Relaxed structures: R-3m Bi4Se3(0001) on P63mc BeO(10-10)

6 cells of Bi4Se3(0001) on 8 of BeO(10-10), with [1-210] along [0001]; the film is strained by +2.1% and −3.2% in the plane and +1.2% along its normal. The learned potential PET-MAD placed the film on the substrate, for up to three pairs of terminations. DFT then relaxed up to 6 Å on each side of the interface, with the rest of the substrate held and the rest of the film rigid, and the same atoms of each slab alone.

The interface (112 Be, 24 Bi, 112 O and 18 Se atoms), relaxed in r2SCAN+rVV10:
266
Lattice="0 4.3662 0 -21.5095 0 0 0 0 43.2" pbc="T T F"
O -18.822 2.743 7.222
O -16.133 2.743 7.222
O -13.445 2.743 7.222
O -10.756 2.743 7.222
O -8.067 2.743 7.222
O -5.379 2.743 7.222
O -2.69 2.743 7.222
O -0.001 2.743 7.222
Be -18.822 4.226 7.444
Be -16.134 4.226 7.444
Be -13.445 4.226 7.444
Be -10.756 4.226 7.444
Be -8.068 4.226 7.444
Be -5.379 4.226 7.444
Be -2.69 4.226 7.444
Be -0.002 4.226 7.444
O -20.167 0.538 7.922
O -17.478 0.538 7.922
O -14.79 0.538 7.922
O -12.101 0.538 7.922
O -9.412 0.538 7.922
O -6.724 0.538 7.922
O -4.035 0.538 7.922
O -1.346 0.538 7.922
Be -20.166 2.197 7.856
Be -17.477 2.197 7.856
Be -14.789 2.197 7.856
Be -12.1 2.197 7.856
Be -9.411 2.197 7.856
Be -6.723 2.197 7.856
Be -4.034 2.197 7.856
Be -1.345 2.197 7.856
O -20.166 2.722 9.514
O -17.478 2.722 9.514
O -14.789 2.722 9.514
O -12.1 2.722 9.514
O -9.412 2.722 9.514
O -6.723 2.722 9.514
O -4.034 2.722 9.514
O -1.345 2.722 9.514
Be -20.165 4.351 9.545
Be -17.477 4.351 9.545
Be -14.788 4.351 9.545
Be -12.099 4.351 9.545
Be -9.41 4.351 9.545
Be -6.722 4.351 9.545
Be -4.033 4.351 9.545
Be -1.344 4.351 9.545
O -18.821 0.537 10.273
O -16.132 0.537 10.273
O -13.444 0.537 10.273
O -10.755 0.537 10.273
O -8.066 0.537 10.273
O -5.377 0.537 10.273
O -2.689 0.537 10.273
O 0 0.537 10.273
Be -18.821 2.193 10.266
Be -16.133 2.193 10.266
Be -13.444 2.193 10.266
Be -10.755 2.193 10.266
Be -8.066 2.193 10.266
Be -5.378 2.193 10.266
Be -2.689 2.193 10.266
Be -0.001 2.193 10.266
Be -18.821 0 11.827
Be -16.132 0 11.827
Be -13.444 0 11.827
Be -10.755 0 11.827
Be -8.066 0 11.827
Be -5.377 0 11.827
Be -2.689 0 11.827
Be 0 0 11.827
O -18.821 2.716 11.827
O -16.132 2.716 11.827
O -13.444 2.716 11.827
O -10.755 2.716 11.827
O -8.066 2.716 11.827
O -5.377 2.716 11.827
O -2.689 2.716 11.827
O 0 2.716 11.827
O -20.165 0.533 12.603
O -17.477 0.533 12.603
O -14.788 0.533 12.603
O -12.099 0.533 12.603
O -9.41 0.533 12.603
O -6.722 0.533 12.603
O -4.033 0.533 12.603
O -1.344 0.533 12.603
Be -20.165 2.183 12.603
Be -17.477 2.183 12.603
Be -14.788 2.183 12.603
Be -12.099 2.183 12.603
Be -9.41 2.183 12.603
Be -6.722 2.183 12.603
Be -4.033 2.183 12.603
Be -1.344 2.183 12.603
Be -20.165 0 14.155
Be -17.477 0 14.155
Be -14.788 0 14.155
Be -12.099 0 14.155
Be -9.41 0 14.155
Be -6.722 0 14.155
Be -4.033 0 14.155
Be -1.344 0 14.155
O -20.165 2.716 14.155
O -17.477 2.716 14.155
O -14.788 2.716 14.155
O -12.099 2.716 14.155
O -9.41 2.716 14.155
O -6.722 2.716 14.155
O -4.033 2.716 14.155
O -1.344 2.716 14.155
O -18.821 0.533 14.932
O -16.132 0.533 14.932
O -13.443 0.533 14.932
O -10.755 0.533 14.932
O -8.066 0.533 14.932
O -5.377 0.533 14.932
O -2.689 0.533 14.932
O 0 0.533 14.932
Be -18.821 2.183 14.932
Be -16.132 2.183 14.932
Be -13.443 2.183 14.932
Be -10.755 2.183 14.932
Be -8.066 2.183 14.932
Be -5.377 2.183 14.932
Be -2.689 2.183 14.932
Be 0 2.183 14.932
Be -18.821 0 16.484
Be -16.132 0 16.484
Be -13.443 0 16.484
Be -10.755 0 16.484
Be -8.066 0 16.484
Be -5.377 0 16.484
Be -2.689 0 16.484
Be 0 0 16.484
O -18.821 2.716 16.484
O -16.132 2.716 16.484
O -13.443 2.716 16.484
O -10.755 2.716 16.484
O -8.066 2.716 16.484
O -5.377 2.716 16.484
O -2.689 2.716 16.484
O 0 2.716 16.484
O -20.165 0.533 17.26
O -17.477 0.533 17.26
O -14.788 0.533 17.26
O -12.099 0.533 17.26
O -9.41 0.533 17.26
O -6.722 0.533 17.26
O -4.033 0.533 17.26
O -1.344 0.533 17.26
Be -20.165 2.183 17.26
Be -17.477 2.183 17.26
Be -14.788 2.183 17.26
Be -12.099 2.183 17.26
Be -9.41 2.183 17.26
Be -6.722 2.183 17.26
Be -4.033 2.183 17.26
Be -1.344 2.183 17.26
Be -20.165 0.011 18.826
Be -17.475 0.011 18.824
Be -14.79 0.011 18.825
Be -12.097 0.011 18.825
Be -9.412 0.011 18.824
Be -6.723 0.011 18.826
Be -4.031 0.011 18.826
Be -1.347 0.011 18.825
O -20.165 2.718 18.823
O -17.476 2.719 18.818
O -14.788 2.718 18.82
O -12.099 2.718 18.82
O -9.411 2.719 18.818
O -6.722 2.718 18.823
O -4.033 2.718 18.82
O -1.345 2.719 18.819
Be -13.444 2.17 19.549
O -18.818 0.538 19.576
O -16.132 0.539 19.578
O -13.444 0.538 19.578
O -10.754 0.538 19.578
O -8.069 0.538 19.576
O -5.375 0.538 19.578
O -2.689 0.538 19.582
O -0.003 0.538 19.578
Be -18.815 2.169 19.555
Be -16.135 2.17 19.555
Be -10.751 2.17 19.555
Be -8.072 2.169 19.555
Be -5.375 2.169 19.552
Be -2.688 2.169 19.555
Be -0.003 2.169 19.552
Be -18.812 0.014 21.231
Be -16.135 0.014 21.239
Be -13.444 0.015 21.229
Be -10.75 0.014 21.237
Be -8.074 0.014 21.232
Be -5.373 0.014 21.232
Be -2.688 0.013 21.248
Be -0.006 0.015 21.232
O -18.817 2.721 21.182
O -16.131 2.72 21.172
O -13.444 2.721 21.182
O -10.755 2.72 21.174
O -8.069 2.72 21.18
O -5.375 2.72 21.185
O -2.689 2.719 21.173
O -0.003 2.72 21.184
Be -20.163 2.054 21.656
Be -17.472 2.058 21.711
Be -14.791 2.051 21.668
Be -12.096 2.052 21.666
Be -9.414 2.059 21.717
Be -6.725 2.053 21.657
Be -4.029 2.051 21.687
Be -1.349 2.052 21.692
O -20.163 0.564 21.849
O -17.476 0.562 21.875
O -14.788 0.563 21.871
O -12.098 0.563 21.868
O -9.411 0.561 21.875
O -6.724 0.563 21.852
O -4.035 0.561 21.883
O -1.343 0.561 21.883
Bi -9.749 2.805 24.848
Bi -13.37 0.603 24.894
Bi -6.143 0.609 24.942
Bi -16.951 2.803 24.879
Bi -2.59 2.805 24.938
Bi -20.553 0.606 24.953
Bi -15.807 0.618 26.614
Bi -8.627 0.619 26.59
Bi -12.176 2.788 26.609
Bi -1.468 0.621 26.683
Bi -19.356 2.791 26.663
Bi -5.013 2.793 26.698
Se -18.265 0.616 29.246
Se -11.096 0.616 29.244
Se -3.926 0.616 29.249
Se -14.677 2.796 29.237
Se -7.511 2.797 29.239
Se -0.337 2.797 29.242
Bi -20.696 0.615 30.768
Bi -13.526 0.615 30.768
Bi -6.356 0.615 30.768
Bi -17.111 2.798 30.768
Bi -9.941 2.798 30.768
Bi -2.771 2.798 30.768
Se -15.966 0.615 32.598
Se -8.796 0.615 32.598
Se -1.627 0.615 32.598
Se -19.551 2.799 32.598
Se -12.381 2.799 32.598
Se -5.212 2.799 32.598
Bi -18.408 0.613 34.507
Bi -11.238 0.613 34.507
Bi -4.069 0.613 34.507
Bi -14.823 2.796 34.507
Bi -7.653 2.796 34.507
Bi -0.484 2.796 34.507
Se -20.832 0.612 35.981
Se -13.662 0.612 35.981
Se -6.492 0.612 35.981
Se -17.247 2.795 35.981
Se -10.077 2.795 35.981
Se -2.907 2.795 35.981

The strained slab of R-3m Bi4Se3(0001) alone (24 Bi and 18 Se atoms), relaxed in r2SCAN+rVV10:
42
Lattice="0 4.3662 0 -21.5095 0 0 0 0 25.6" pbc="T T F"
Bi -20.528 0.626 7.262
Bi -13.355 0.626 7.263
Bi -6.187 0.626 7.263
Bi -16.942 2.809 7.263
Bi -9.769 2.809 7.263
Bi -2.604 2.809 7.261
Bi -15.79 0.626 8.993
Bi -8.62 0.626 8.995
Bi -1.453 0.626 8.993
Bi -19.378 2.809 8.993
Bi -12.204 2.809 8.993
Bi -5.037 2.809 8.994
Se -18.275 0.627 11.621
Se -11.106 0.627 11.622
Se -3.936 0.627 11.622
Se -14.69 2.81 11.621
Se -7.52 2.81 11.622
Se -0.351 2.81 11.622
Bi -20.707 0.626 13.147
Bi -13.537 0.626 13.147
Bi -6.367 0.626 13.147
Bi -17.122 2.81 13.147
Bi -9.952 2.81 13.147
Bi -2.782 2.81 13.147
Se -15.977 0.627 14.977
Se -8.807 0.627 14.977
Se -1.638 0.627 14.977
Se -19.562 2.81 14.977
Se -12.392 2.81 14.977
Se -5.223 2.81 14.977
Bi -18.419 0.625 16.886
Bi -11.249 0.625 16.886
Bi -4.08 0.625 16.886
Bi -14.834 2.808 16.886
Bi -7.664 2.808 16.886
Bi -0.495 2.808 16.886
Se -20.843 0.624 18.36
Se -13.673 0.624 18.36
Se -6.503 0.624 18.36
Se -17.258 2.807 18.36
Se -10.088 2.807 18.36
Se -2.918 2.807 18.36

The interface (112 Be, 24 Bi, 112 O and 18 Se atoms), relaxed in r2SCAN+rVV10:
266
Lattice="0 4.3662 0 -21.5095 0 0 0 0 43.2" pbc="T T F"
O -18.822 2.743 7.354
O -16.133 2.743 7.354
O -13.445 2.743 7.354
O -10.756 2.743 7.354
O -8.067 2.743 7.354
O -5.379 2.743 7.354
O -2.69 2.743 7.354
O -0.001 2.743 7.354
Be -18.822 4.226 7.577
Be -16.134 4.226 7.577
Be -13.445 4.226 7.577
Be -10.756 4.226 7.577
Be -8.068 4.226 7.577
Be -5.379 4.226 7.577
Be -2.69 4.226 7.577
Be -0.002 4.226 7.577
Be -20.166 2.197 7.988
Be -17.477 2.197 7.988
Be -14.789 2.197 7.988
Be -12.1 2.197 7.988
Be -9.411 2.197 7.988
Be -6.723 2.197 7.988
Be -4.034 2.197 7.988
Be -1.345 2.197 7.988
O -20.167 0.538 8.054
O -17.478 0.538 8.054
O -14.79 0.538 8.054
O -12.101 0.538 8.054
O -9.412 0.538 8.054
O -6.724 0.538 8.054
O -4.035 0.538 8.054
O -1.346 0.538 8.054
O -20.166 2.722 9.647
O -17.478 2.722 9.647
O -14.789 2.722 9.647
O -12.1 2.722 9.647
O -9.412 2.722 9.647
O -6.723 2.722 9.647
O -4.034 2.722 9.647
O -1.345 2.722 9.647
Be -20.165 4.351 9.678
Be -17.477 4.351 9.678
Be -14.788 4.351 9.678
Be -12.099 4.351 9.678
Be -9.41 4.351 9.678
Be -6.722 4.351 9.678
Be -4.033 4.351 9.678
Be -1.344 4.351 9.678
O -18.821 0.537 10.405
O -16.132 0.537 10.405
O -13.444 0.537 10.405
O -10.755 0.537 10.405
O -8.066 0.537 10.405
O -5.377 0.537 10.405
O -2.689 0.537 10.405
O 0 0.537 10.405
Be -18.821 2.193 10.398
Be -16.133 2.193 10.398
Be -13.444 2.193 10.398
Be -10.755 2.193 10.398
Be -8.066 2.193 10.398
Be -5.378 2.193 10.398
Be -2.689 2.193 10.398
Be -0.001 2.193 10.398
Be -18.821 0 11.96
Be -16.132 0 11.96
Be -13.444 0 11.96
Be -10.755 0 11.96
Be -8.066 0 11.96
Be -5.377 0 11.96
Be -2.689 0 11.96
Be 0 0 11.96
O -18.821 2.716 11.96
O -16.132 2.716 11.96
O -13.444 2.716 11.96
O -10.755 2.716 11.96
O -8.066 2.716 11.96
O -5.377 2.716 11.96
O -2.689 2.716 11.96
O 0 2.716 11.96
O -20.165 0.533 12.736
O -17.477 0.533 12.736
O -14.788 0.533 12.736
O -12.099 0.533 12.736
O -9.41 0.533 12.736
O -6.722 0.533 12.736
O -4.033 0.533 12.736
O -1.344 0.533 12.736
Be -20.165 2.183 12.736
Be -17.477 2.183 12.736
Be -14.788 2.183 12.736
Be -12.099 2.183 12.736
Be -9.41 2.183 12.736
Be -6.722 2.183 12.736
Be -4.033 2.183 12.736
Be -1.344 2.183 12.736
Be -20.165 0 14.288
Be -17.477 0 14.288
Be -14.788 0 14.288
Be -12.099 0 14.288
Be -9.41 0 14.288
Be -6.722 0 14.288
Be -4.033 0 14.288
Be -1.344 0 14.288
O -20.165 2.716 14.288
O -17.477 2.716 14.288
O -14.788 2.716 14.288
O -12.099 2.716 14.288
O -9.41 2.716 14.288
O -6.722 2.716 14.288
O -4.033 2.716 14.288
O -1.344 2.716 14.288
O -18.821 0.533 15.064
O -16.132 0.533 15.064
O -13.443 0.533 15.064
O -10.755 0.533 15.064
O -8.066 0.533 15.064
O -5.377 0.533 15.064
O -2.689 0.533 15.064
O 0 0.533 15.064
Be -18.821 2.183 15.064
Be -16.132 2.183 15.064
Be -13.443 2.183 15.064
Be -10.755 2.183 15.064
Be -8.066 2.183 15.064
Be -5.377 2.183 15.064
Be -2.689 2.183 15.064
Be 0 2.183 15.064
Be -18.821 0 16.617
Be -16.132 0 16.617
Be -13.443 0 16.617
Be -10.755 0 16.617
Be -8.066 0 16.617
Be -5.377 0 16.617
Be -2.689 0 16.617
Be 0 0 16.617
O -18.821 2.716 16.617
O -16.132 2.716 16.617
O -13.443 2.716 16.617
O -10.755 2.716 16.617
O -8.066 2.716 16.617
O -5.377 2.716 16.617
O -2.689 2.716 16.617
O 0 2.716 16.617
O -20.165 0.533 17.393
O -17.477 0.533 17.393
O -14.788 0.533 17.393
O -12.099 0.533 17.393
O -9.41 0.533 17.393
O -6.722 0.533 17.393
O -4.033 0.533 17.393
O -1.344 0.533 17.393
Be -20.165 2.183 17.393
Be -17.477 2.183 17.393
Be -14.788 2.183 17.393
Be -12.099 2.183 17.393
Be -9.41 2.183 17.393
Be -6.722 2.183 17.393
Be -4.033 2.183 17.393
Be -1.344 2.183 17.393
Be -20.166 0.011 18.959
Be -17.478 0.011 18.958
Be -14.787 0.012 18.957
Be -12.098 0.011 18.959
Be -9.411 0.01 18.959
Be -6.723 0.011 18.958
Be -4.033 0.01 18.958
Be -1.344 0.011 18.958
O -20.165 2.718 18.951
O -17.477 2.718 18.951
O -14.788 2.719 18.954
O -12.099 2.718 18.952
O -9.411 2.718 18.951
O -6.722 2.718 18.953
O -4.033 2.717 18.952
O -1.345 2.718 18.953
O -18.823 0.536 19.71
O -16.133 0.538 19.705
O -13.442 0.538 19.705
O -10.753 0.537 19.711
O -8.068 0.538 19.711
O -5.379 0.536 19.705
O -2.687 0.536 19.706
O 0.001 0.538 19.711
Be -18.82 2.168 19.686
Be -16.134 2.168 19.687
Be -13.442 2.169 19.688
Be -10.755 2.168 19.687
Be -8.067 2.169 19.684
Be -5.375 2.167 19.689
Be -2.691 2.167 19.69
Be 0 2.169 19.685
O -21.507 2.72 21.31
O -18.822 2.716 21.308
O -16.137 2.721 21.314
O -13.439 2.721 21.315
O -10.753 2.716 21.309
O -8.069 2.72 21.309
O -5.377 2.716 21.314
O -2.689 2.716 21.315
Be -18.821 0.009 21.373
Be -16.132 0.014 21.36
Be -13.443 0.015 21.362
Be -10.755 0.01 21.373
Be -8.067 0.015 21.372
Be -5.377 0.009 21.362
Be -2.689 0.009 21.362
Be 0.001 0.015 21.372
Be -20.163 2.048 21.805
Be -17.48 2.046 21.821
Be -12.095 2.048 21.823
Be -9.412 2.047 21.807
Be -4.033 2.046 21.839
Be -14.788 2.062 21.804
Be -6.722 2.054 21.799
Be -1.344 2.054 21.804
O -4.033 0.545 21.978
O -20.165 0.561 22.011
O -17.473 0.552 21.993
O -14.788 0.575 21.98
O -12.103 0.553 21.995
O -9.41 0.56 22.011
O -6.719 0.569 21.995
O -1.347 0.568 21.996
Se -18.347 1.767 24.815
Se -11.175 1.775 24.811
Se -4.002 1.805 24.807
Se -14.755 3.778 24.808
Se -7.596 3.811 24.808
Se -0.413 3.804 24.807
Bi -20.755 1.743 26.314
Bi -13.584 1.73 26.317
Bi -6.421 1.748 26.31
Bi -17.157 3.842 26.289
Bi -9.989 3.847 26.289
Bi -2.813 3.865 26.288
Se -16.048 1.739 28.19
Se -8.874 1.748 28.188
Se -1.71 1.764 28.188
Se -19.629 3.829 28.198
Se -12.465 3.814 28.2
Se -5.294 3.836 28.192
Bi -18.46 1.695 30.061
Bi -11.29 1.695 30.061
Bi -4.12 1.695 30.061
Bi -14.875 3.878 30.061
Bi -7.705 3.878 30.061
Bi -0.535 3.878 30.061
Se -20.906 1.697 31.572
Se -13.736 1.697 31.572
Se -6.566 1.697 31.572
Se -17.321 3.88 31.572
Se -10.151 3.88 31.572
Se -2.981 3.88 31.572
Bi -16.236 1.704 34.202
Bi -9.066 1.704 34.202
Bi -1.896 1.704 34.202
Bi -19.821 3.887 34.202
Bi -12.651 3.887 34.202
Bi -5.481 3.887 34.202
Bi -18.675 1.705 35.965
Bi -11.505 1.705 35.965
Bi -4.335 1.705 35.965
Bi -15.09 3.888 35.965
Bi -7.92 3.888 35.965
Bi -0.75 3.888 35.965

The strained slab of R-3m Bi4Se3(0001) alone (24 Bi and 18 Se atoms), relaxed in r2SCAN+rVV10:
42
Lattice="0 4.3662 0 -21.5095 0 0 0 0 25.6" pbc="T T F"
Se -18.338 1.689 7.219
Se -11.168 1.689 7.219
Se -3.998 1.689 7.219
Se -14.753 3.872 7.219
Se -7.583 3.872 7.219
Se -0.413 3.872 7.219
Bi -20.747 1.69 8.701
Bi -13.577 1.689 8.701
Bi -6.407 1.689 8.701
Bi -17.162 3.873 8.701
Bi -9.992 3.872 8.701
Bi -2.822 3.872 8.701
Se -16.042 1.689 10.595
Se -8.873 1.688 10.595
Se -1.703 1.688 10.595
Se -19.627 3.871 10.595
Se -12.458 3.872 10.595
Se -5.288 3.872 10.595
Bi -18.458 1.685 12.457
Bi -11.289 1.685 12.457
Bi -4.119 1.685 12.457
Bi -14.873 3.868 12.457
Bi -7.704 3.868 12.457
Bi -0.534 3.868 12.457
Se -20.904 1.686 13.968
Se -13.735 1.686 13.968
Se -6.565 1.686 13.968
Se -17.32 3.869 13.968
Se -10.15 3.869 13.968
Se -2.98 3.869 13.968
Bi -16.234 1.693 16.598
Bi -9.065 1.693 16.598
Bi -1.895 1.693 16.598
Bi -19.819 3.876 16.598
Bi -12.649 3.876 16.598
Bi -5.48 3.876 16.598
Bi -18.674 1.694 18.361
Bi -11.504 1.694 18.361
Bi -4.334 1.694 18.361
Bi -15.089 3.877 18.361
Bi -7.919 3.877 18.361
Bi -0.749 3.877 18.361
